Relaxed structures from a DFT study of one Pt atom on free-standing monolayer h-BN with a single B vacancy, at 6% biaxial tension

They can include metastable forms and reference structures, such as a clean host or a free molecule. Learned potentials proposed many of the starting structures, and made any amorphous part.

A slab (B35N36Pt, net moment 1 μB), relaxed in r2SCAN+rVV10:
72
Lattice="15.8962 0 0 -7.9481 13.7665 0 0 0 14" pbc="T T F"
B 5.332 0.005 6.623
B 7.945 0.001 6.621
N 5.32 1.536 6.628
N 7.954 1.529 6.625
N 10.593 1.524 6.634
B 3.998 2.312 6.636
B 6.636 2.299 6.626
B 9.277 2.293 6.629
B 11.927 2.291 6.648
N 3.994 3.845 6.625
N 6.635 3.825 6.626
N 9.279 3.82 6.629
N 11.925 3.829 6.634
N -1.338 3.912 6.622
N 1.369 3.933 6.618
B -2.662 4.63 6.622
B 2.682 4.646 6.617
B 5.312 4.593 6.623
B 7.956 4.584 6.627
B 10.6 4.585 6.629
B 0.011 4.657 6.619
N -2.656 6.143 6.619
N 2.66 6.149 6.616
N 5.304 6.115 6.621
N 7.954 6.108 6.626
N 10.601 6.113 6.625
N 0 6.16 6.616
B -1.33 6.905 6.617
B 1.327 6.905 6.615
B 3.976 6.882 6.617
B 6.626 6.869 6.624
B 9.275 6.87 6.626
B 11.919 6.885 6.622
N -3.968 8.403 6.621
N -1.329 8.422 6.618
N 1.313 8.418 6.616
N 3.952 8.387 6.616
N 6.615 8.385 6.625
N 9.277 8.392 6.629
B 5.265 9.12 6.617
B 7.944 9.149 6.637
B 10.609 9.146 6.623
B -2.649 9.175 6.619
B -0.009 9.182 6.617
B 2.63 9.163 6.615
N 5.224 10.613 6.618
N -5.265 10.66 6.627
N -2.639 10.701 6.62
N -0.011 10.705 6.618
N 2.612 10.685 6.616
B 3.919 11.427 6.62
B -3.947 11.457 6.626
B -1.323 11.472 6.619
B 1.302 11.464 6.617
N -3.915 12.995 6.627
N -1.313 13.001 6.62
N 1.299 12.994 6.619
N 3.888 12.968 6.622
B 2.606 13.756 6.622
B 2.738 0.001 6.672
N 13.255 1.524 6.671
N 2.681 1.561 6.66
B -1.322 2.412 6.67
B 1.384 2.44 6.671
N 7.936 10.666 6.661
B 6.524 11.349 6.672
B -6.58 11.397 6.672
N -6.408 12.88 6.749
B 5.195 13.703 6.671
N 0.052 1.875 6.755
N 6.345 12.782 6.758
Pt 15.853 0.025 7.385
